Relaxed structures from a DFT study of Sr in place of Pb at the 180° domain wall on (100) in tetragonal PbTiO3

They can include metastable forms and reference structures, such as a clean host or a free molecule. Learned potentials proposed many of the starting structures, and made any amorphous part.

The defect with the wall at one place (O108Pb35SrTi36), relaxed in r2SCAN+rVV10:
180
Lattice="8.2658 0 0 0 7.8106 0 0.0004 0.0001 35.1343" pbc="T T T"
Pb 4.107 0.197 0.003
Pb 8.238 0.197 0.004
O 2.039 1.866 0.003
O 6.172 1.866 0.003
Pb 4.107 4.103 0.003
Pb 8.239 4.102 0.003
O 2.039 5.772 0.003
O 6.172 5.771 0.003
O 0.078 1.92 1.923
O 4.211 1.92 1.924
Ti 1.89 2.007 1.947
Ti 6.023 2.007 1.948
O 0.078 5.825 1.923
O 4.211 5.825 1.924
Ti 1.89 5.913 1.947
Ti 6.023 5.913 1.948
O 2.15 3.879 1.968
O 6.282 3.879 1.968
O 2.15 7.784 1.968
O 6.283 7.784 1.967
Pb 3.771 0.029 3.908
Pb 7.903 0.028 3.909
O 2.189 1.926 3.909
O 6.323 1.926 3.908
Pb 3.771 3.934 3.908
Pb 7.903 3.933 3.908
O 2.189 5.831 3.909
O 6.323 5.831 3.908
O 0.098 1.936 5.857
Ti 1.869 1.95 5.857
O 4.23 1.937 5.854
Ti 6.001 1.949 5.859
O 2.193 3.891 5.862
O 6.324 3.891 5.86
O 0.098 5.842 5.857
O 4.23 5.842 5.854
Ti 1.869 5.855 5.857
Ti 6.001 5.854 5.859
O 2.193 7.797 5.863
O 6.324 7.797 5.86
O 2.195 1.939 7.814
O 6.32 1.937 7.813
Pb 3.772 3.9 7.814
Pb 7.902 3.9 7.814
O 2.195 5.842 7.814
O 6.32 5.843 7.813
Pb 3.771 7.805 7.814
Pb 7.902 7.804 7.813
O 0.098 1.938 9.758
Ti 1.866 1.943 9.764
O 4.231 1.94 9.777
Ti 6.002 1.943 9.771
O 2.194 3.892 9.769
O 6.326 3.892 9.765
O 0.098 5.845 9.757
Ti 1.866 5.847 9.764
O 4.231 5.844 9.777
Ti 6.002 5.849 9.771
O 2.194 7.798 9.766
O 6.32 7.797 9.767
O 2.183 1.935 11.722
O 6.334 1.943 11.717
Pb 3.776 3.897 11.72
Pb 7.885 3.897 11.723
O 2.182 5.848 11.722
O 6.334 5.837 11.717
Pb 3.773 7.804 11.715
Pb 7.898 7.804 11.72
O 0.099 1.882 13.714
Ti 1.87 1.944 13.668
O 4.227 1.947 13.675
Ti 6.004 1.927 13.69
O 2.167 3.892 13.68
O 6.346 3.891 13.665
Ti 1.87 5.849 13.667
O 4.227 5.835 13.676
O 0.099 5.902 13.717
Ti 6.004 5.865 13.689
O 2.179 7.797 13.694
O 6.303 7.797 13.658
O 2.172 1.907 15.62
O 6.309 1.945 15.62
Pb 3.774 3.903 15.62
Pb 7.893 3.901 15.618
O 6.311 5.834 15.619
O 2.174 5.872 15.62
Pb 3.802 7.807 15.62
Sr 8.066 7.803 15.62
O 0.098 1.879 17.529
O 0.098 5.901 17.526
O 2.179 7.797 17.543
O 4.226 1.945 17.569
Ti 6.004 1.935 17.55
Ti 1.869 1.95 17.574
O 2.167 3.891 17.558
O 6.346 3.89 17.573
O 4.227 5.832 17.568
Ti 1.87 5.855 17.575
Ti 6.004 5.873 17.553
O 6.303 7.796 17.579
Pb 3.772 0.031 19.524
Pb 7.897 0.026 19.519
O 2.18 1.921 19.515
O 6.334 1.931 19.52
Pb 3.775 3.937 19.518
Pb 7.882 3.928 19.515
O 2.181 5.835 19.515
O 6.332 5.827 19.519
O 0.078 1.92 21.511
O 4.211 1.92 21.491
Ti 1.888 2.009 21.482
Ti 6.023 2.004 21.474
O 2.151 3.879 21.454
O 6.285 3.88 21.459
O 0.077 5.829 21.511
O 4.211 5.822 21.491
Ti 1.887 5.912 21.482
Ti 6.023 5.911 21.474
O 2.153 7.784 21.459
O 6.277 7.785 21.458
Pb 4.108 0.197 23.424
Pb 8.239 0.196 23.424
O 2.044 1.867 23.422
O 6.165 1.867 23.423
Pb 4.11 4.103 23.425
Pb 8.233 4.101 23.422
O 2.044 5.771 23.422
O 6.166 5.771 23.423
O 3.999 1.919 25.346
O 8.132 1.92 25.341
O 4 5.824 25.346
O 8.132 5.825 25.341
Ti 2.188 2.008 25.368
Ti 6.321 2.007 25.366
O 1.928 3.879 25.388
O 6.06 3.879 25.387
Ti 2.188 5.912 25.368
Ti 6.321 5.913 25.367
O 1.927 7.784 25.386
O 6.061 7.785 25.388
Pb 0.309 0.034 27.327
Pb 4.442 0.035 27.328
O 1.888 1.924 27.329
O 6.023 1.924 27.329
Pb 0.308 3.94 27.328
Pb 4.442 3.94 27.328
O 1.888 5.83 27.329
O 6.023 5.829 27.329
O 3.982 1.933 29.279
O 8.115 1.933 29.28
Ti 2.21 1.959 29.28
Ti 6.343 1.959 29.28
O 1.886 3.89 29.279
O 6.019 3.89 29.28
O 3.982 5.838 29.279
O 8.115 5.838 29.28
Ti 2.21 5.864 29.28
Ti 6.343 5.864 29.28
O 1.886 7.795 29.28
O 6.019 7.795 29.279
Pb 0.309 0.034 31.233
Pb 4.442 0.034 31.234
O 1.89 1.925 31.23
O 6.022 1.924 31.231
Pb 0.309 3.939 31.233
Pb 4.442 3.939 31.233
O 1.889 5.829 31.231
O 6.022 5.83 31.231
O 4 1.92 33.215
O 8.133 1.92 33.215
Ti 2.189 2.008 33.193
Ti 6.322 2.007 33.192
O 1.928 3.879 33.172
O 6.062 3.88 33.172
O 4 5.825 33.215
O 8.133 5.825 33.216
Ti 2.189 5.913 33.192
Ti 6.322 5.912 33.192
O 1.928 7.785 33.172
O 6.062 7.785 33.172
